Relaxed structures from a DFT study of interstitial O in amorphous In-Ga-Zn oxide (In:Ga:Zn = 2:3:1)

They can include metastable forms and reference structures, such as a clean host or a free molecule. Learned potentials proposed many of the starting structures, and made any amorphous part.

A periodic cell (Ga36In24O103Zn12), relaxed in r2SCAN:
175
Lattice="12.983 0 0 0 12.983 0 0 0 12.983" pbc="T T T"
O 2.882 11.681 0.041
O 0.171 4.249 0.079
Ga 8.923 4.362 0.095
In 2.058 9.735 0.23
Ga 4.797 12.136 0.154
O 5.297 9.939 0.524
O 6.58 12.276 0.547
Ga 9.855 8.912 0.599
In 7.585 1.054 0.784
Ga 6.273 6.267 0.836
Ga 4.979 3.339 0.902
O 0.241 12.638 0.87
Ga 11.977 5.369 0.964
Zn 7.159 10.509 1.007
Zn 1.831 3.521 1.07
O 12.651 7.12 1.104
O 4.228 0.486 1.37
O 11.677 2.291 1.403
O 8.757 3.026 1.364
O 11.179 9.775 1.596
In 2.186 12.947 1.552
O 5.863 4.767 1.794
O 9.327 0.199 1.931
O 3.043 8.951 1.926
In 2.081 6.894 2.01
O 6.335 7.663 1.968
O 9.213 7.945 2.031
Ga 4.87 8.802 2.003
O 0.671 9.981 1.957
Zn 12.161 11.455 2.006
Ga 10.104 1.894 2.114
O 1.655 1.87 2.206
O 1.573 4.904 2.427
Ga 12.315 8.492 2.383
O 4.226 2.927 2.52
O 6.792 1.683 2.708
Ga 12.827 1.679 2.665
O 11.572 5.133 2.742
Ga 5.055 1.143 2.892
O 7.799 10.617 2.894
O 3.795 6.642 3.166
O 12.236 0.065 3.345
Ga 9.08 11.969 3.293
In 7.776 3.417 3.383
O 0.807 7.815 3.445
O 2.449 11.821 3.383
O 8.398 5.389 3.472
Ga 9.406 9.099 3.462
Ga 1.693 10.075 3.497
Ga 0.163 4.62 3.569
In 4.627 4.771 3.6
Zn 7.202 6.934 3.567
O 5.351 12.216 3.736
O 9.698 2.427 3.833
O 5.238 9.306 3.75
In 10.217 6.23 3.946
O 11.131 8.167 3.96
Ga 6.334 10.731 4.045
O 10.213 10.692 3.977
O 0.153 2.892 4.073
Zn 2.243 2.368 4.174
O 3.998 1.211 4.475
Ga 3.723 12.333 4.63
O 8.339 8.125 4.686
O 0.285 10.694 4.733
O 6.216 3.809 4.826
O 8.495 12.889 4.779
O 5.786 6.394 4.932
In 4.15 7.853 4.906
O 2.497 9.203 4.931
O 3.378 3.828 5.094
O 0.438 5.58 5.129
Ga 9.706 1.238 5.232
Ga 1.027 7.399 5.221
Zn 11.568 9.832 5.288
In 0.002 12.768 5.295
O 1.504 1.18 5.636
O 10.775 5.194 5.668
O 6.907 10.633 5.794
In 5.143 2.305 5.969
O 2.606 6.794 6.027
O 11.104 0.401 6.072
In 7.095 8.421 6.338
O 3.461 11.691 6.32
Ga 7.505 12.295 6.29
O 8.894 2.438 6.36
Ga 2.79 5.001 6.383
Ga 6.267 5.18 6.369
O 0.048 8.487 6.369
O 6.434 0.778 6.601
Ga 12.566 4.757 6.552
In 1.607 10.203 6.574
Ga 9.987 3.872 6.666
O 5.017 8.559 6.745
O 10.634 10.559 6.925
O 11.695 3.219 7.093
Ga 1.781 2.126 7.189
O 1.468 4.002 7.228
O 0.451 11.778 7.186
O 4.424 5.376 7.313
O 7.27 6.494 7.256
O 3.636 1.728 7.402
O 6.258 3.491 7.437
Ga 10.577 12.32 7.533
O 8.728 12.659 7.644
Zn 4.554 10.221 7.845
Ga 3.812 12.896 7.769
O 12.573 6.003 7.92
Ga 12.222 7.8 7.905
O 10.378 7.856 7.87
In 7.808 1.704 8.035
O 9.186 4.608 8.068
O 7.944 9.207 8.086
Zn 9.06 6.484 8.165
O 2.737 9.389 8.152
Ga 9.76 9.56 8.177
In 4.115 7.397 8.321
O 5.287 11.94 8.379
O 0.815 1.488 8.598
Ga 0.681 12.596 8.828
In 11.759 2.08 8.851
O 2.138 6.734 8.876
O 11.632 12.926 8.916
In 5.037 4.186 9.023
O 2.606 12.379 9.019
O 12.708 9.033 9.18
O 9.622 2.05 9.312
O 5.219 9.059 9.408
In 0.559 5.286 9.607
Ga 7.056 9.434 9.653
O 6.793 1.141 9.764
Zn 8.854 4.088 9.834
O 9.892 10.237 9.847
O 4.869 6.14 9.943
In 1.657 9.344 9.959
Ga 6.023 12.477 9.994
O 12.388 3.638 10.123
O 6.843 4.2 10.196
O 4.324 2.703 10.296
O 9.086 6.179 10.257
O 2.21 7.276 10.266
O 7.194 11.109 10.42
O 0.753 11.703 10.523
O 2.234 4.549 10.573
In 6.95 6.218 10.835
O 12.299 6.446 10.877
In 11.649 9.723 10.91
Zn 2.901 11.893 10.893
Zn 6.19 2.455 11.024
Ga 9.749 1.691 11.142
O 7.077 8.281 11.097
Ga 2.82 2.947 11.274
O 3.212 9.748 11.346
O 4.727 12.499 11.303
Ga 10.514 6.52 11.37
In 9.04 11.449 11.446
O 11.596 1.533 11.48
O 9.2 3.368 11.591
In 3.379 5.949 11.635
In 5.083 8.874 11.634
Ga 12.794 2.963 11.793
O 1.42 1.979 11.934
O 0.528 9.246 11.85
In 12.611 12.753 11.934
O 8.742 0.474 12.004
O 10.595 8.236 12.035
O 11.076 11.406 11.987
Zn 0.36 7.322 12.224
O 5.08 6.873 12.513
O 7.627 5.63 12.779
O 6.186 2.412 12.902
O 3.483 3.912 12.872
O 2.194 7.102 12.928
O 10.423 5.464 12.957
O 8.643 10.103 12.955

A periodic cell (Ga36In24O103Zn12), relaxed in HSE06:
175
Lattice="12.983 0 0 0 12.983 0 0 0 12.983" pbc="T T T"
O 0.141 4.22 0.088
Ga 8.917 4.364 0.096
O 2.9 11.684 0.054
Ga 4.794 12.168 0.143
In 2.059 9.758 0.236
O 5.323 9.923 0.509
O 6.569 12.293 0.532
Ga 9.867 8.956 0.595
In 7.583 1.054 0.776
Ga 6.254 6.255 0.835
O 0.27 12.607 0.844
Ga 4.978 3.325 0.904
Ga 11.967 5.359 0.965
Zn 7.168 10.531 0.989
Zn 1.826 3.526 1.061
O 12.615 7.111 1.099
O 4.223 0.488 1.381
O 11.661 2.259 1.437
O 8.755 3.032 1.368
O 11.214 9.773 1.594
In 2.19 12.949 1.556
O 5.852 4.758 1.79
O 3.065 8.898 1.858
O 9.305 0.202 1.95
In 2.096 6.889 2.013
O 6.307 7.628 1.982
O 9.175 7.999 1.995
Ga 4.883 8.805 1.982
O 0.7 9.97 1.971
Zn 12.192 11.451 2.003
Ga 10.082 1.891 2.133
O 1.651 1.864 2.196
O 1.558 4.909 2.412
Ga 12.311 8.47 2.382
O 4.227 2.925 2.523
O 6.787 1.693 2.688
Ga 12.833 1.68 2.681
O 11.576 5.115 2.743
Ga 5.059 1.144 2.897
O 7.758 10.639 2.89
O 3.77 6.611 3.195
O 12.284 0.052 3.346
Ga 9.051 11.956 3.296
In 7.767 3.422 3.372
O 0.795 7.792 3.435
O 2.445 11.834 3.39
O 8.414 5.386 3.48
Ga 9.384 9.072 3.463
Ga 1.663 10.111 3.529
Ga 0.173 4.621 3.569
In 4.63 4.761 3.602
Zn 7.199 6.921 3.579
O 5.209 9.308 3.737
O 5.338 12.218 3.749
O 9.665 2.423 3.847
O 11.1 8.129 3.943
In 10.239 6.18 3.966
Ga 6.308 10.725 4.047
O 10.177 10.666 3.966
O 0.172 2.897 4.071
Zn 2.259 2.372 4.169
O 4.021 1.221 4.487
Ga 3.716 12.35 4.637
O 8.292 8.15 4.687
O 0.264 10.698 4.746
O 6.223 3.799 4.813
O 8.498 12.881 4.787
O 5.768 6.378 4.928
In 4.138 7.849 4.894
O 2.478 9.207 4.925
O 3.393 3.835 5.097
O 0.415 5.583 5.128
Ga 9.693 1.236 5.243
Ga 1.017 7.392 5.211
Zn 11.54 9.84 5.278
In 0.01 12.774 5.302
O 1.509 1.175 5.627
O 10.778 5.179 5.69
O 6.885 10.642 5.795
O 11.102 0.384 6.049
In 5.165 2.308 5.98
O 2.596 6.794 6.004
In 7.082 8.43 6.348
O 3.456 11.692 6.317
Ga 7.5 12.294 6.287
O 8.924 2.423 6.406
Ga 2.801 5.01 6.377
Ga 6.257 5.193 6.362
O 0.045 8.479 6.365
O 6.464 0.796 6.614
Ga 12.587 4.751 6.567
In 1.591 10.185 6.58
Ga 10.001 3.866 6.701
O 5.007 8.548 6.738
O 10.633 10.553 6.931
O 11.709 3.221 7.111
Ga 1.793 2.127 7.173
O 1.478 3.998 7.196
O 7.278 6.501 7.233
O 0.463 11.774 7.181
O 4.413 5.403 7.324
O 3.642 1.718 7.383
O 6.241 3.528 7.419
Ga 10.589 12.315 7.52
O 8.739 12.641 7.635
Zn 4.534 10.222 7.841
Ga 3.805 12.894 7.763
O 12.602 6.006 7.929
Ga 12.226 7.8 7.905
O 10.387 7.858 7.883
In 7.849 1.656 8.058
O 9.215 4.619 8.094
O 7.943 9.199 8.093
Zn 9.053 6.49 8.172
O 2.718 9.397 8.157
Ga 9.758 9.556 8.181
In 4.126 7.399 8.325
O 5.278 11.944 8.376
O 0.82 1.486 8.572
Ga 0.692 12.6 8.819
In 11.775 2.077 8.851
O 2.168 6.734 8.906
O 11.644 12.936 8.89
In 5.061 4.219 9.015
O 2.607 12.385 9.014
O 12.722 9.015 9.195
O 9.641 2.042 9.327
O 5.21 9.066 9.403
In 0.544 5.3 9.635
Ga 7.041 9.444 9.649
O 6.794 1.142 9.764
O 9.91 10.244 9.838
Zn 8.855 4.1 9.851
O 4.881 6.152 9.944
In 1.666 9.329 9.971
Ga 6.02 12.479 9.986
O 12.408 3.627 10.116
O 6.848 4.22 10.198
O 4.326 2.752 10.274
O 9.077 6.196 10.277
O 2.229 7.279 10.261
O 7.208 11.123 10.394
O 0.764 11.729 10.522
O 2.214 4.57 10.593
In 6.95 6.227 10.851
O 12.287 6.442 10.898
In 11.656 9.713 10.905
Zn 2.898 11.902 10.889
Zn 6.18 2.472 11.013
O 7.051 8.288 11.085
Ga 9.77 1.697 11.155
Ga 2.83 2.971 11.265
O 4.726 12.507 11.293
Ga 10.503 6.535 11.391
O 3.21 9.744 11.355
In 9.055 11.458 11.422
O 11.613 1.526 11.489
O 9.212 3.368 11.601
In 3.377 5.953 11.634
In 5.073 8.869 11.637
Ga 12.814 2.953 11.781
O 1.443 1.992 11.915
O 0.541 9.252 11.855
In 12.61 12.742 11.93
O 8.765 0.473 12.007
O 10.592 8.255 12.032
O 11.088 11.401 11.955
Zn 0.358 7.328 12.243
O 5.074 6.871 12.506
O 7.608 5.619 12.781
O 6.18 2.401 12.896
O 3.493 3.902 12.869
O 2.171 7.027 12.936
O 8.666 10.151 12.946
O 10.408 5.471 12.966

A periodic cell (Ga36In24O103Zn12, charge -1, net moment 1 μB), relaxed in r2SCAN:
175
Lattice="12.983 0 0 0 12.983 0 0 0 12.983" pbc="T T T"
O 0.14 4.279 0.111
O 10.38 5.523 0.068
O 2.88 11.637 0.061
Ga 8.892 4.392 0.155
In 2.073 9.69 0.248
Ga 4.827 12.076 0.172
O 6.628 12.311 0.497
Ga 9.899 8.979 0.614
O 5.328 10.019 0.558
In 7.607 1.087 0.826
Ga 6.198 6.298 0.812
Ga 4.995 3.36 0.881
O 0.256 12.669 0.934
Zn 1.836 3.505 1.048
Ga 11.937 5.346 1.057
Zn 7.219 10.579 1.053
O 12.589 7.109 1.169
O 4.277 0.41 1.406
O 11.676 2.322 1.467
O 8.77 3.071 1.455
O 11.232 9.8 1.631
In 2.227 12.935 1.566
O 5.766 4.825 1.777
O 6.364 7.701 1.939
O 3.095 8.899 1.926
O 9.344 0.22 1.987
In 2.16 6.873 2.037
O 9.206 8.037 2.034
Ga 4.915 8.843 2.014
O 0.721 9.967 1.987
Zn 12.194 11.466 2.068
O 1.679 1.857 2.211
Ga 10.113 1.914 2.186
O 1.622 4.888 2.437
Ga 12.35 8.493 2.427
O 4.22 2.871 2.47
O 6.829 1.684 2.745
Ga 12.855 1.664 2.674
Ga 5.089 1.15 2.909
O 11.595 5.152 2.858
O 7.813 10.645 2.944
O 8.466 5.501 3.216
O 3.824 6.607 3.296
O 12.252 0.068 3.387
O 2.487 11.821 3.402
Ga 9.092 11.996 3.352
In 7.837 3.418 3.537
Zn 7.242 7.043 3.529
O 0.852 7.784 3.458
Ga 9.462 9.127 3.493
Ga 1.73 10.084 3.533
Ga 0.222 4.624 3.619
In 4.533 4.684 3.576
O 5.279 9.283 3.781
O 5.382 12.214 3.798
O 9.743 2.41 3.924
O 11.175 8.2 3.983
O 10.246 10.725 4.008
O 0.2 2.882 4.081
In 10.233 6.266 4.115
Ga 6.351 10.722 4.107
Zn 2.239 2.348 4.211
O 4.024 1.225 4.493
O 6.089 3.773 4.684
O 8.461 8.088 4.734
O 0.32 10.701 4.746
Ga 3.741 12.353 4.66
O 8.508 12.895 4.845
O 2.547 9.213 4.95
In 4.218 7.835 4.995
O 3.336 3.828 5.15
O 6.035 6.521 5.057
O 0.617 5.532 5.184
Ga 1.08 7.401 5.239
Ga 9.746 1.22 5.323
O 8.469 4.667 5.346
Zn 11.61 9.836 5.318
In 0.028 12.756 5.33
O 1.54 1.142 5.668
O 10.991 5.383 5.801
O 6.928 10.606 5.845
In 5.148 2.346 6.004
O 11.139 0.34 6.109
O 2.636 6.848 6.098
Ga 6.817 5.119 6.187
O 3.466 11.686 6.34
Ga 7.496 12.283 6.337
Ga 2.698 5.016 6.417
In 7.109 8.298 6.385
O 0.071 8.507 6.354
Ga 9.926 3.998 6.532
O 9.024 2.346 6.552
Ga 12.639 4.756 6.626
In 1.649 10.21 6.606
O 6.47 0.809 6.661
O 5.041 8.517 6.843
O 11.665 3.235 7.015
O 10.673 10.531 6.952
Ga 1.8 2.105 7.22
O 0.452 11.755 7.228
O 6.256 3.644 7.319
O 1.418 3.946 7.253
O 3.656 1.706 7.431
O 7.337 6.475 7.447
Ga 10.612 12.282 7.58
O 4.015 5.389 7.663
O 8.747 12.576 7.699
Ga 3.814 12.874 7.8
O 12.88 6.106 7.926
Ga 12.263 7.834 7.901
O 10.435 7.86 7.929
Zn 4.595 10.178 7.887
In 7.903 1.593 8.131
O 9.445 4.635 8.141
O 7.967 9.201 8.109
Zn 9.135 6.484 8.24
O 2.756 9.327 8.163
Ga 9.773 9.556 8.204
In 4.011 7.372 8.445
O 5.3 11.921 8.391
O 0.809 1.477 8.614
In 11.756 2.142 8.785
Ga 0.67 12.593 8.871
O 11.633 12.96 8.946
In 5.105 4.24 8.992
O 2.6 12.343 9.035
O 12.758 9.056 9.184
O 9.659 2.047 9.405
O 5.243 9.081 9.479
In 0.64 5.396 9.699
Ga 7.087 9.416 9.682
O 6.809 1.096 9.816
Zn 8.939 4.06 9.84
O 2.308 7.067 9.84
O 9.948 10.293 9.848
In 1.711 9.072 9.992
Ga 6.016 12.438 10.024
O 12.443 3.691 10.085
O 6.937 4.161 10.131
O 4.993 6.157 10.061
O 4.39 2.743 10.293
O 9.138 6.19 10.313
O 7.231 11.103 10.436
O 2.263 4.554 10.605
O 0.737 11.77 10.592
In 7.033 6.204 10.79
O 12.295 6.468 10.932
In 11.715 9.809 10.903
Zn 2.855 11.808 10.907
Zn 6.238 2.484 11.023
O 7.125 8.273 11.139
Ga 9.818 1.737 11.235
Ga 2.898 2.975 11.292
O 4.709 12.393 11.312
O 3.208 9.657 11.366
O 11.65 1.602 11.545
Ga 10.522 6.562 11.451
In 9.067 11.494 11.456
In 3.35 6.071 11.557
O 9.238 3.412 11.655
In 5.141 8.91 11.673
Ga 12.851 3.034 11.757
O 0.546 9.225 11.852
O 1.468 2.049 11.975
O 11.099 11.452 12.019
In 12.628 12.817 12
O 8.802 0.511 12.068
O 10.644 8.301 12.053
Zn 0.266 7.342 12.337
O 4.932 7.011 12.643
O 7.553 5.613 12.775
O 6.23 2.443 12.907
O 3.501 3.926 12.88
O 2.123 7.097 12.934
O 8.675 10.155 12.97

A periodic cell (Ga36In24O103Zn12, charge -1, net moment 1 μB), relaxed in HSE06:
175
Lattice="12.983 0 0 0 12.983 0 0 0 12.983" pbc="T T T"
O 0.128 4.255 0.112
O 10.376 5.513 0.064
O 2.897 11.639 0.073
Ga 8.888 4.388 0.16
Ga 4.824 12.091 0.17
In 2.082 9.707 0.253
O 6.623 12.306 0.463
Ga 9.904 8.998 0.627
O 5.334 10 0.56
In 7.596 1.073 0.804
Ga 6.188 6.291 0.817
Ga 4.999 3.357 0.901
O 0.293 12.651 0.905
Ga 11.939 5.338 1.043
Zn 7.214 10.58 1.04
Zn 1.847 3.519 1.053
O 12.555 7.107 1.17
O 4.279 0.405 1.426
O 11.675 2.284 1.484
O 8.78 3.074 1.465
O 11.242 9.802 1.645
In 2.238 12.934 1.576
O 5.784 4.817 1.781
O 3.1 8.9 1.908
O 9.335 0.204 1.992
In 2.16 6.881 2.04
O 6.351 7.677 1.951
O 9.187 8.056 2.023
Ga 4.914 8.827 2.016
O 0.734 9.961 1.984
Zn 12.229 11.466 2.045
O 1.686 1.855 2.196
Ga 10.107 1.888 2.184
O 1.579 4.915 2.41
Ga 12.338 8.488 2.427
O 4.233 2.892 2.495
O 6.839 1.647 2.707
Ga 12.872 1.663 2.682
O 11.592 5.119 2.84
Ga 5.09 1.173 2.915
O 7.777 10.661 2.939
O 8.487 5.488 3.289
O 3.816 6.608 3.259
O 12.302 0.053 3.375
O 2.476 11.825 3.411
Ga 9.071 11.98 3.352
In 7.851 3.362 3.535
O 0.839 7.796 3.451
Ga 9.42 9.099 3.503
Ga 1.72 10.088 3.538
Ga 0.222 4.616 3.609
In 4.621 4.722 3.624
Zn 7.202 7.021 3.564
O 5.282 9.256 3.788
O 5.369 12.199 3.818
O 9.744 2.379 3.924
O 11.136 8.165 3.98
O 10.196 10.69 4.022
O 0.228 2.881 4.073
In 10.287 6.216 4.107
Ga 6.331 10.71 4.109
Zn 2.284 2.368 4.193
O 4.045 1.222 4.504
O 6.118 3.635 4.642
O 8.347 8.142 4.731
O 0.308 10.687 4.747
Ga 3.733 12.358 4.664
O 8.517 12.891 4.848
O 2.549 9.223 4.945
O 5.906 6.332 4.96
In 4.198 7.813 4.976
O 3.368 3.858 5.143
O 0.531 5.552 5.166
Ga 1.049 7.386 5.226
Ga 9.755 1.209 5.334
O 8.448 4.622 5.327
Zn 11.589 9.839 5.308
In 0.055 12.745 5.315
O 1.554 1.132 5.635
O 10.952 5.382 5.835
O 6.91 10.629 5.855
In 5.179 2.33 6.021
O 2.618 6.822 6.026
O 11.157 0.311 6.077
Ga 6.817 5.134 6.16
O 3.472 11.68 6.342
Ga 7.507 12.296 6.332
Ga 2.713 5.013 6.42
In 7.117 8.407 6.42
O 0.075 8.495 6.361
O 9.046 2.314 6.585
Ga 9.897 3.99 6.559
Ga 12.625 4.758 6.634
In 1.645 10.191 6.598
O 6.517 0.827 6.707
O 5.041 8.495 6.819
O 11.644 3.25 7.041
O 10.693 10.512 6.971
Ga 1.808 2.1 7.18
O 1.408 3.932 7.186
O 0.475 11.747 7.215
O 6.159 3.748 7.279
O 7.364 6.538 7.332
O 3.658 1.692 7.406
Ga 10.653 12.269 7.558
O 3.914 5.435 7.746
O 8.783 12.539 7.685
Ga 3.811 12.871 7.796
O 12.887 6.1 7.945
Ga 12.272 7.831 7.912
Zn 4.581 10.186 7.872
O 10.447 7.862 7.958
O 9.377 4.635 8.146
O 7.986 9.223 8.148
In 7.989 1.508 8.18
Zn 9.125 6.49 8.22
O 2.749 9.321 8.162
Ga 9.795 9.556 8.235
O 5.294 11.93 8.4
In 4.009 7.406 8.473
O 0.818 1.476 8.571
In 11.78 2.144 8.783
Ga 0.687 12.599 8.856
O 11.656 12.97 8.917
In 5.101 4.299 8.992
O 2.604 12.344 9.028
O 12.765 9.042 9.208
O 9.693 2.041 9.427
O 5.245 9.106 9.471
In 0.624 5.411 9.729
Ga 7.079 9.448 9.703
O 6.821 1.102 9.828
Zn 8.922 4.074 9.858
O 2.312 7.097 9.867
O 9.969 10.3 9.869
In 1.714 9.086 10.002
Ga 6.014 12.45 10.03
O 12.468 3.681 10.08
O 6.919 4.2 10.134
O 5.005 6.202 10.068
O 4.386 2.8 10.271
O 9.124 6.213 10.323
O 7.252 11.134 10.432
O 2.244 4.595 10.646
O 0.753 11.803 10.587
In 7.032 6.223 10.822
In 11.718 9.796 10.921
Zn 2.854 11.842 10.911
Zn 6.22 2.513 11.011
O 12.286 6.467 10.958
O 7.098 8.292 11.144
Ga 9.843 1.747 11.255
Ga 2.91 3.01 11.293
O 4.706 12.412 11.312
O 3.21 9.657 11.373
Ga 10.51 6.571 11.464
In 9.085 11.501 11.465
O 11.67 1.599 11.558
In 3.341 6.106 11.558
Ga 12.879 3.023 11.749
O 9.225 3.408 11.662
In 5.128 8.907 11.682
O 1.493 2.054 11.937
O 0.557 9.242 11.858
O 11.117 11.451 12.008
In 12.635 12.813 11.994
O 8.833 0.512 12.077
O 10.642 8.307 12.066
Zn 0.264 7.363 12.354
O 4.935 7.005 12.636
O 7.552 5.616 12.786
O 6.222 2.44 12.903
O 3.511 3.916 12.891
O 2.116 7.094 12.947
O 8.693 10.179 12.975

A periodic cell (Ga36In24O103Zn12, charge -2), relaxed in r2SCAN:
175
Lattice="12.983 0 0 0 12.983 0 0 0 12.983" pbc="T T T"
O 0.135 4.263 0.109
O 10.392 5.561 0.081
O 2.89 11.645 0.067
Ga 8.896 4.447 0.247
Ga 4.838 12.088 0.184
In 2.066 9.705 0.253
O 6.632 12.335 0.515
Ga 9.907 9.049 0.585
O 5.342 10.038 0.552
Ga 6.193 6.306 0.807
In 7.607 1.114 0.854
Ga 4.957 3.345 0.891
O 0.282 12.647 0.919
Zn 1.819 3.513 1.062
Ga 11.944 5.341 1.065
Zn 7.246 10.602 1.05
O 12.618 7.098 1.176
O 4.283 0.407 1.437
O 8.792 3 1.415
O 11.684 2.293 1.484
O 11.263 9.801 1.625
In 2.235 12.932 1.584
O 5.669 4.849 1.744
O 6.32 7.694 1.949
O 3.104 8.872 1.895
O 9.355 0.19 2.013
In 2.151 6.873 2.035
O 9.125 8.14 1.955
Ga 4.919 8.871 2.008
O 0.739 9.964 1.993
Zn 12.22 11.458 2.055
O 1.681 1.857 2.209
Ga 10.117 1.885 2.204
O 1.593 4.895 2.434
Ga 12.322 8.457 2.446
O 4.213 2.867 2.5
Ga 12.864 1.667 2.698
O 6.839 1.74 2.77
O 8.469 5.468 2.831
Ga 5.113 1.161 2.933
O 11.59 5.123 2.855
O 7.785 10.669 2.945
O 3.774 6.585 3.346
O 12.29 0.05 3.384
O 2.487 11.816 3.421
Ga 9.094 11.969 3.376
In 7.888 3.533 3.525
Zn 7.287 6.931 3.456
O 0.85 7.794 3.47
Ga 9.463 9.065 3.482
Ga 0.208 4.63 3.635
In 4.552 4.686 3.595
Ga 1.714 10.081 3.552
O 5.238 9.319 3.778
O 5.387 12.233 3.824
O 9.753 2.419 3.933
O 11.127 8.11 3.946
O 10.224 10.669 4.022
O 0.222 2.883 4.096
In 10.073 6.105 4.093
Ga 6.344 10.727 4.115
Zn 2.256 2.354 4.217
O 4.029 1.232 4.513
O 6.119 3.79 4.705
O 8.444 8.027 4.701
Ga 3.742 12.36 4.674
O 0.307 10.687 4.758
O 8.521 12.886 4.864
O 6.066 6.517 5.046
In 4.23 7.832 4.99
O 2.546 9.21 4.959
O 3.348 3.826 5.161
O 0.672 5.515 5.197
Ga 1.089 7.393 5.247
Ga 9.737 1.237 5.337
Zn 11.592 9.798 5.302
In 0.029 12.749 5.34
O 8.537 4.717 5.381
O 1.546 1.134 5.673
O 11.03 5.367 5.769
O 6.927 10.598 5.851
In 5.165 2.349 6.013
O 11.131 0.32 6.093
O 2.643 6.867 6.139
Ga 6.88 5.091 6.18
O 0.06 8.5 6.346
Ga 7.499 12.275 6.345
Ga 2.686 5.019 6.412
In 7.12 8.245 6.364
O 3.463 11.683 6.351
O 9.056 2.329 6.609
Ga 9.904 4.023 6.552
Ga 12.632 4.744 6.62
In 1.638 10.198 6.613
O 6.47 0.798 6.672
O 5.053 8.505 6.84
O 10.675 10.523 6.946
O 11.672 3.211 6.99
Ga 1.795 2.105 7.224
O 0.458 11.752 7.235
O 6.292 3.618 7.335
O 1.419 3.943 7.265
O 3.655 1.708 7.435
O 7.347 6.447 7.47
Ga 10.603 12.276 7.572
O 4.018 5.367 7.655
O 8.74 12.559 7.718
Ga 3.806 12.876 7.807
O 12.887 6.105 7.917
Ga 12.258 7.827 7.898
O 10.435 7.862 7.933
Zn 4.605 10.172 7.871
O 7.964 9.185 8.096
In 7.901 1.591 8.151
O 9.605 4.654 8.217
O 2.761 9.331 8.162
Ga 9.767 9.555 8.198
Zn 9.144 6.473 8.261
In 4.004 7.356 8.42
O 5.287 11.919 8.398
O 0.792 1.482 8.611
In 11.721 2.153 8.773
Ga 0.66 12.603 8.875
O 11.624 12.966 8.933
In 5.123 4.234 8.983
O 2.594 12.366 9.054
O 12.77 9.053 9.176
O 9.642 2.052 9.446
O 5.24 9.086 9.473
In 0.625 5.39 9.694
Ga 7.083 9.421 9.668
O 6.79 1.104 9.825
O 2.312 7.061 9.827
O 9.964 10.319 9.828
Zn 8.96 4.087 9.872
O 4.993 6.152 10.04
In 1.719 9.064 9.991
Ga 6.011 12.442 10.025
O 12.432 3.689 10.077
O 6.948 4.163 10.131
O 4.388 2.758 10.298
O 9.124 6.239 10.332
O 7.242 11.116 10.408
O 2.243 4.551 10.614
O 0.716 11.756 10.585
In 7.024 6.212 10.796
O 12.29 6.471 10.932
In 11.737 9.846 10.886
Zn 2.86 11.806 10.913
Zn 6.238 2.5 11.037
O 7.122 8.289 11.134
Ga 9.802 1.795 11.285
Ga 2.88 2.96 11.281
O 4.713 12.39 11.321
O 3.206 9.667 11.367
In 9.081 11.546 11.416
In 3.351 6.068 11.54
Ga 10.518 6.591 11.463
O 11.634 1.617 11.569
Ga 12.846 3.034 11.745
O 9.247 3.478 11.702
In 5.142 8.922 11.67
O 0.554 9.223 11.848
O 1.443 2.008 11.918
O 10.667 8.338 12.041
O 11.108 11.482 12.005
In 12.643 12.847 11.995
O 8.791 0.541 12.08
Zn 0.268 7.341 12.335
O 4.943 7.01 12.603
O 7.532 5.61 12.769
O 6.193 2.431 12.918
O 3.458 3.882 12.884
O 2.123 7.068 12.923
O 8.685 10.22 12.928
